Relaxed point defects in Hf4BN2 (C2/m)

Each is one defect in a periodic cell, named by the atoms that it adds and removes. Nearby atoms may have rearranged, and its site needn't be the most stable one. Unless it was free, the lattice is the bulk crystal's, which may come from another functional.

One N vacancy (B9Hf36N17), relaxed in r2SCAN:
62
Lattice="-9.9612 0 -5.5323 3.5313 -4.9263 10.9851 7.0625 0 21.9702" pbc="T T T"
Hf -8.852 0 -3.485
Hf -3.949 0 -0.658
B -5.477 -1.637 -0.038
B 0.008 0 0.028
Hf -6.931 0 0.682
N -3.01 0 1.351
Hf -4.377 -1.643 2.026
Hf -2.063 0 3.419
N -3.427 -1.639 4.094
Hf -4.931 -3.282 4.816
Hf 0.531 -1.716 4.846
Hf -4.933 0 4.809
B -0.93 0 5.434
B -0.969 -3.285 5.488
Hf -2.482 -1.635 6.112
N -3.971 -3.27 6.809
N -3.984 0 6.821
N 1.476 -1.659 6.871
Hf -5.324 -1.651 7.512
Hf 0.132 0 7.514
Hf 0.127 -3.296 7.551
Hf -2.977 -3.26 8.861
Hf 2.427 -1.647 8.933
Hf -3.04 0 8.899
N 1.08 -3.283 9.613
N -4.404 -1.616 9.588
N 1.074 0 9.609
Hf -0.434 -1.642 10.324
B -1.945 -3.289 10.948
B 3.525 -1.638 10.988
B -1.935 0 10.958
Hf 2.013 -3.28 11.623
Hf -3.445 -1.652 11.589
Hf 2.016 0 11.62
N 0.516 -1.639 12.342
Hf -0.845 -3.283 13.011
Hf -0.845 0 13.01
Hf 1.462 -1.64 14.413
N 0.105 -3.288 15.079
N 0.116 0 15.088
Hf 4.062 -3.21 15.831
Hf -1.4 -1.644 15.801
Hf 4.085 0 15.835
B 2.562 -1.641 16.473
Hf 1.049 -3.291 17.097
Hf 1.035 0 17.119
N -0.44 -1.656 17.794
N 5.019 0 17.846
N 5.007 -3.268 17.856
Hf -1.793 -3.275 18.497
Hf 3.658 -1.63 18.536
Hf 0.554 -1.666 19.846
Hf 5.958 -3.279 19.919
Hf 5.97 0 19.925
N -0.873 -3.311 20.573
N 4.612 -1.643 20.598
Hf 3.097 -3.284 21.309
B 7.057 -3.288 21.973
Hf 0.087 -3.275 22.574
Hf 5.544 -1.646 22.608
N 4.047 -3.287 23.328
Hf 4.994 -3.287 25.398
